Relaxed surfaces of SbTeClO3 (Pnma)

Miller indices refer to the conventional cell with roughly a = 11.7 Å, b = 5.5 Å, c = 7.3 Å. A slab's termination, or an adsorbate's site, needn't be the most stable one. Unless it was free, the lattice is the bulk crystal's, which may come from another functional.

A (100) slab (4 Cl, 12 O, 4 Sb and 4 Te atoms), relaxed in RPBE with the first 8 atoms held:
24
Lattice="5.3763 0 0 0 7.1291 0 0 0 23.9447" pbc="T T F"
O 0.016 3.563 10.612
O 2.672 3.563 10.612
Cl 4.032 6.403 11.177
Te 1.344 4.816 11.263
Te 4.032 2.313 12.681
Cl 1.344 0.726 12.768
O 2.704 3.566 13.332
O 5.361 3.566 13.332
Cl 1.344 2.802 6.747
Te 4.032 1.244 6.951
O 2.723 7.07 7.485
O 5.341 7.07 7.485
O 4.032 2.152 8.644
Sb 1.344 0.481 8.859
Sb 4.032 4.166 9.205
O 1.344 5.643 9.486
O 4.032 1.487 14.459
Sb 1.344 2.963 14.74
Sb 4.032 6.648 15.085
O 1.344 4.977 15.3
O 0.035 0.059 16.46
O 2.653 0.059 16.46
Te 1.344 5.886 16.993
Cl 4.032 4.327 17.197

A (100) slab with H added as an adsorbate (4 Cl, 1 H, 12 O, 4 Sb and 4 Te atoms), relaxed in RPBE with the first 16 atoms held:
25
Lattice="5.3763 0 0 0 7.1291 0 0 0 23.9447" pbc="T T F"
Cl 1.344 2.802 5.497
Te 4.032 1.244 5.701
O 2.723 7.07 6.235
O 5.341 7.07 6.235
O 4.032 2.152 7.394
Sb 1.344 0.481 7.609
Sb 4.032 4.166 7.955
O 1.344 5.643 8.236
O 0.016 3.563 9.362
O 2.672 3.563 9.362
Cl 4.032 6.403 9.927
Te 1.344 4.816 10.013
Te 4.032 2.313 11.431
Cl 1.344 0.726 11.518
O 2.704 3.566 12.082
O 5.361 3.566 12.082
O 4.059 1.436 13.181
Sb 1.342 2.951 13.496
Sb 3.356 6.673 13.764
O 1.394 4.928 14.216
O 2.188 0.449 15.112
O 4.712 6.516 15.296
H 2.767 0.794 15.819
Te 0.48 5.132 15.982
Cl 3.481 3.735 16.629

A (100) slab with H added as an adsorbate (4 Cl, 1 H, 12 O, 4 Sb and 4 Te atoms, net moment 1 μB), relaxed in RPBE with the first 16 atoms held:
25
Lattice="5.3763 0 0 0 7.1291 0 0 0 23.9447" pbc="T T F"
Cl 1.344 2.802 5.497
Te 4.032 1.244 5.701
O 2.723 7.07 6.235
O 5.341 7.07 6.235
O 4.032 2.152 7.394
Sb 1.344 0.481 7.609
Sb 4.032 4.166 7.955
O 1.344 5.643 8.236
O 0.016 3.563 9.362
O 2.672 3.563 9.362
Cl 4.032 6.403 9.927
Te 1.344 4.816 10.013
Te 4.032 2.313 11.431
Cl 1.344 0.726 11.518
O 2.704 3.566 12.082
O 5.361 3.566 12.082
O 4.031 1.443 13.186
Sb 1.35 2.944 13.5
Sb 3.318 6.668 13.734
O 1.527 4.802 14.352
O 2.244 0.435 15.174
O 4.772 6.509 15.173
H 2.87 0.581 15.909
Te 0.425 5.18 16.092
Cl 3.821 4.667 17.632

A (100) slab (4 Cl, 12 O, 4 Sb and 4 Te atoms), relaxed in RPBE with the first 16 atoms held:
24
Lattice="5.3763 0 0 0 7.1291 0 0 0 23.9447" pbc="T T F"
Cl 1.344 2.802 5.497
Te 4.032 1.244 5.701
O 2.723 7.07 6.235
O 5.341 7.07 6.235
O 4.032 2.152 7.394
Sb 1.344 0.481 7.609
Sb 4.032 4.166 7.955
O 1.344 5.643 8.236
O 0.016 3.563 9.362
O 2.672 3.563 9.362
Cl 4.032 6.403 9.927
Te 1.344 4.816 10.013
Te 4.032 2.313 11.431
Cl 1.344 0.726 11.518
O 2.704 3.566 12.082
O 5.361 3.566 12.082
O 4.008 1.489 13.215
Sb 1.344 2.96 13.503
Sb 3.998 6.655 13.803
O 1.607 4.94 14.093
O 0.087 0.028 15.126
O 2.741 7.099 15.293
Te 1.313 5.848 15.768
Cl 4.588 4.111 15.949

A (100) slab (4 Cl, 12 O, 4 Sb and 4 Te atoms), relaxed in RPBE with the first 8 atoms held:
24
Lattice="5.4222 0 0 0 7.2206 0 0 0 23.9875" pbc="T T F"
O 0.021 3.629 10.603
O 2.691 3.629 10.603
Te 1.356 4.886 11.23
Cl 4.067 6.471 11.178
Cl 1.356 0.75 12.809
Te 4.067 2.334 12.758
O 2.732 3.591 13.384
O 5.402 3.591 13.384
Cl 1.356 2.821 6.801
Te 4.067 1.269 6.989
O 2.751 7.188 7.512
O 5.382 7.188 7.512
O 4.067 2.185 8.675
Sb 1.356 0.497 8.876
Sb 4.067 4.21 9.21
O 1.356 5.736 9.477
O 4.067 1.485 14.51
Sb 1.356 3.011 14.777
Sb 4.067 6.723 15.112
O 1.356 5.036 15.312
O 0.04 0.033 16.476
O 2.671 0.033 16.476
Te 1.356 5.952 16.998
Cl 4.067 4.399 17.186

A (100) slab with H added as an adsorbate (4 Cl, 1 H, 12 O, 4 Sb and 4 Te atoms), relaxed in RPBE with the first 16 atoms held:
25
Lattice="5.4222 0 0 0 7.2206 0 0 0 23.9875" pbc="T T F"
Cl 1.356 2.821 5.551
Te 4.067 1.269 5.739
O 2.751 7.188 6.262
O 5.382 7.188 6.262
O 4.067 2.185 7.425
Sb 1.356 0.497 7.626
Sb 4.067 4.21 7.96
O 1.356 5.736 8.227
O 0.021 3.629 9.353
O 2.691 3.629 9.353
Cl 4.067 6.471 9.928
Te 1.356 4.886 9.98
Te 4.067 2.334 11.508
Cl 1.356 0.75 11.559
O 2.732 3.591 12.134
O 5.402 3.591 12.134
O 4.06 1.437 13.232
Sb 1.361 3.01 13.542
Sb 3.293 6.755 13.757
O 1.524 4.9 14.329
O 2.233 0.434 15.2
O 4.767 6.557 15.185
H 2.85 0.572 15.943
Te 0.379 5.211 16.069
Cl 3.835 4.562 17.575

A (100) slab with H added as an adsorbate (4 Cl, 1 H, 12 O, 4 Sb and 4 Te atoms, net moment 1 μB), relaxed in RPBE with the first 16 atoms held:
25
Lattice="5.4222 0 0 0 7.2206 0 0 0 23.9875" pbc="T T F"
Cl 1.356 2.821 5.551
Te 4.067 1.269 5.739
O 2.751 7.188 6.262
O 5.382 7.188 6.262
O 4.067 2.185 7.425
Sb 1.356 0.497 7.626
Sb 4.067 4.21 7.96
O 1.356 5.736 8.227
O 0.021 3.629 9.353
O 2.691 3.629 9.353
Cl 4.067 6.471 9.928
Te 1.356 4.886 9.98
Te 4.067 2.334 11.508
Cl 1.356 0.75 11.559
O 2.732 3.591 12.134
O 5.402 3.591 12.134
O 4.06 1.442 13.235
Sb 1.363 2.99 13.539
Sb 3.32 6.758 13.752
O 1.527 4.85 14.377
O 4.825 6.585 15.135
O 2.265 0.413 15.217
H 2.893 0.533 15.954
Te 0.4 5.258 16.092
Cl 3.826 4.796 17.633

A (100) slab (4 Cl, 12 O, 4 Sb and 4 Te atoms), relaxed in RPBE with the first 16 atoms held:
24
Lattice="5.4222 0 0 0 7.2206 0 0 0 23.9875" pbc="T T F"
Cl 1.356 2.821 5.551
Te 4.067 1.269 5.739
O 2.751 7.188 6.262
O 5.382 7.188 6.262
O 4.067 2.185 7.425
Sb 1.356 0.497 7.626
Sb 4.067 4.21 7.96
O 1.356 5.736 8.227
O 0.021 3.629 9.353
O 2.691 3.629 9.353
Cl 4.067 6.471 9.928
Te 1.356 4.886 9.98
Te 4.067 2.334 11.508
Cl 1.356 0.75 11.559
O 2.732 3.591 12.134
O 5.402 3.591 12.134
O 4.04 1.487 13.267
Sb 1.354 3.006 13.539
Sb 4.022 6.732 13.83
O 1.607 4.998 14.103
O 0.077 0.002 15.144
O 2.746 7.162 15.309
Te 1.312 5.912 15.772
Cl 4.612 4.187 15.941

A (100) slab (4 Cl, 12 O, 4 Sb and 4 Te atoms), relaxed in RPBE with the first 8 atoms held:
24
Lattice="5.4093 0 0 0 7.1972 0 0 0 23.9615" pbc="T T F"
O 0.019 7.183 10.601
O 2.685 7.183 10.601
Cl 4.057 4.342 11.175
Te 1.352 5.928 11.237
Te 4.057 1.269 12.725
Cl 1.352 2.856 12.787
O 2.724 0.015 13.36
O 5.39 0.015 13.36
Cl 1.352 0.783 6.783
Te 4.057 2.337 6.976
O 2.744 3.639 7.502
O 5.37 3.639 7.502
O 4.057 1.421 8.663
Sb 1.352 3.106 8.869
Sb 4.057 6.597 9.204
O 1.352 5.084 9.477
O 4.057 2.113 14.485
Sb 1.352 0.6 14.758
Sb 4.057 4.091 15.092
O 1.352 5.776 15.298
O 0.039 3.558 16.459
O 2.666 3.558 16.459
Te 1.352 4.86 16.986
Cl 4.057 6.415 17.179

A (100) slab with H added as an adsorbate (4 Cl, 1 H, 12 O, 4 Sb and 4 Te atoms), relaxed in RPBE with the first 16 atoms held:
25
Lattice="5.4093 0 0 0 7.1972 0 0 0 23.9615" pbc="T T F"
Cl 1.352 0.783 5.533
Te 4.057 2.337 5.726
O 2.744 3.639 6.252
O 5.37 3.639 6.252
O 4.057 1.421 7.413
Sb 1.352 3.106 7.619
Sb 4.057 6.597 7.954
O 1.352 5.084 8.227
O 0.019 7.183 9.351
O 2.685 7.183 9.351
Cl 4.057 4.342 9.925
Te 1.352 5.928 9.987
Te 4.057 1.269 11.475
Cl 1.352 2.856 11.537
O 2.724 0.015 12.11
O 5.39 0.015 12.11
O 4.053 2.162 13.205
Sb 1.357 0.604 13.521
Sb 3.294 4.067 13.733
O 1.528 5.908 14.313
O 2.228 3.161 15.169
O 4.756 4.261 15.172
H 2.849 3.009 15.907
Te 0.385 5.607 16.052
Cl 3.824 6.272 17.552

A (100) slab with H added as an adsorbate (4 Cl, 1 H, 12 O, 4 Sb and 4 Te atoms, net moment 1 μB), relaxed in RPBE with the first 16 atoms held:
25
Lattice="5.4093 0 0 0 7.1972 0 0 0 23.9615" pbc="T T F"
Cl 1.352 0.783 5.533
Te 4.057 2.337 5.726
O 2.744 3.639 6.252
O 5.37 3.639 6.252
O 4.057 1.421 7.413
Sb 1.352 3.106 7.619
Sb 4.057 6.597 7.954
O 1.352 5.084 8.227
O 0.019 7.183 9.351
O 2.685 7.183 9.351
Cl 4.057 4.342 9.925
Te 1.352 5.928 9.987
Te 4.057 1.269 11.475
Cl 1.352 2.856 11.537
O 2.724 0.015 12.11
O 5.39 0.015 12.11
O 4.056 2.157 13.21
Sb 1.359 0.621 13.518
Sb 3.325 4.064 13.733
O 1.523 5.956 14.353
O 4.803 4.233 15.146
O 2.258 3.182 15.186
H 2.885 3.048 15.922
Te 0.406 5.563 16.082
Cl 3.837 6.05 17.632

A (100) slab (4 Cl, 12 O, 4 Sb and 4 Te atoms), relaxed in RPBE with the first 16 atoms held:
24
Lattice="5.4093 0 0 0 7.1972 0 0 0 23.9615" pbc="T T F"
Cl 1.352 0.783 5.533
Te 4.057 2.337 5.726
O 2.744 3.639 6.252
O 5.37 3.639 6.252
O 4.057 1.421 7.413
Sb 1.352 3.106 7.619
Sb 4.057 6.597 7.954
O 1.352 5.084 8.227
O 0.019 7.183 9.351
O 2.685 7.183 9.351
Cl 4.057 4.342 9.925
Te 1.352 5.928 9.987
Te 4.057 1.269 11.475
Cl 1.352 2.856 11.537
O 2.724 0.015 12.11
O 5.39 0.015 12.11
O 4.035 2.11 13.241
Sb 1.35 0.608 13.519
Sb 4.029 4.08 13.818
O 1.614 5.815 14.089
O 0.094 3.589 15.134
O 2.758 3.651 15.3
Te 1.325 4.905 15.762
Cl 4.621 6.642 15.931

A (100) slab (4 Cl, 12 O, 4 Sb and 4 Te atoms), relaxed in r2SCAN+rVV10 with the first 8 atoms held:
24
Lattice="5.4093 0 0 0 7.1972 0 0 0 23.8783" pbc="T T F"
O 0.014 3.652 10.544
O 2.69 3.652 10.544
Cl 4.057 6.48 11.06
Te 1.352 4.866 11.153
Te 4.057 2.331 12.725
Cl 1.352 0.718 12.819
O 2.719 3.545 13.334
O 5.395 3.545 13.334
Te 4.057 1.26 7.181
Cl 1.352 2.884 7.2
O 2.732 0.031 7.704
O 5.382 0.031 7.704
O 4.057 2.169 8.825
Sb 1.352 0.526 9.061
Sb 4.057 4.18 9.179
O 1.352 5.74 9.472
O 4.057 1.457 14.406
Sb 1.352 3.017 14.699
Sb 4.057 6.671 14.817
O 1.352 5.028 15.053
O 0.028 7.166 16.174
O 2.677 7.166 16.174
Cl 4.057 4.313 16.679
Te 1.352 5.937 16.697
